Relaxed crystal structures

LiTaSe2 (P63/mmc), relaxed in r2SCAN+rVV10:
{"group": "P6_3/mmc", "cell": {"a": 3.485, "c": 13.509}, "sites": [["Li", "2a", 0, 0, 0], ["Ta", "2b", 0, 0, 0.25], ["Se", "4f", "1/3", "2/3", 0.1271]]}

PdPtSe2 (Pmmm), relaxed in r2SCAN+rVV10:
{"group": "Pmmm", "cell": {"a": 3.636, "b": 3.642, "c": 6.48}, "sites": [["Pt", "1e", 0, 0.5, 0], ["Pd", "1d", 0.5, 0, 0.5], ["Se", "2q", 0, 0, 0.2478]]}

LiIrSe2 (R-3m), relaxed in r2SCAN+rVV10:
{"group": "R-3m", "cell": {"a": 3.755, "c": 18.002}, "sites": [["Li", "3a", 0, 0, 0], ["Ir", "3b", 0, 0, 0.5], ["Se", "6c", 0, 0, 0.2372]]}

LiTaSe2 (R3m), relaxed in r2SCAN+rVV10:
{"group": "R3m", "cell": {"a": 3.478, "c": 20.383}, "sites": [["Li", "3a", 0, 0, 0.8333], ["Ta", "3a", 0, 0, -0.0035], ["Se", "3a", 0, 0, 0.2483], ["Se", "3a", 0, 0, 0.4118]]}

MgHfSe2 (P63/mmc), relaxed in r2SCAN+rVV10:
{"group": "P6_3/mmc", "cell": {"a": 3.68, "c": 13.373}, "sites": [["Mg", "2a", 0, 0, 0], ["Hf", "2b", 0, 0, 0.25], ["Se", "4f", "1/3", "2/3", 0.1216]]}

HfZrSe2 (P-6m2), relaxed in r2SCAN+rVV10:
{"group": "P-6m2", "cell": {"a": 3.508, "c": 7.439}, "sites": [["Zr", "1c", "1/3", "2/3", 0], ["Hf", "1f", "2/3", "1/3", 0.5], ["Se", "2g", 0, 0, 0.2538]]}

HfZrSe2 (P-6m2), relaxed in r2SCAN+rVV10:
{"group": "P-6m2", "cell": {"a": 3.532, "c": 7.229}, "sites": [["Zr", "1c", "1/3", "2/3", 0], ["Hf", "1d", "1/3", "2/3", 0.5], ["Se", "2g", 0, 0, 0.2532]]}

BeHfSe2 (P63mc), relaxed in r2SCAN+rVV10:
{"group": "P6_3mc", "cell": {"a": 3.564, "c": 13.231}, "sites": [["Hf", "2b", "1/3", "2/3", 0.25], ["Be", "2b", "1/3", "2/3", 0.4622], ["Se", "2b", "1/3", "2/3", 0.6236], ["Se", "2b", "1/3", "2/3", 0.8918]]}
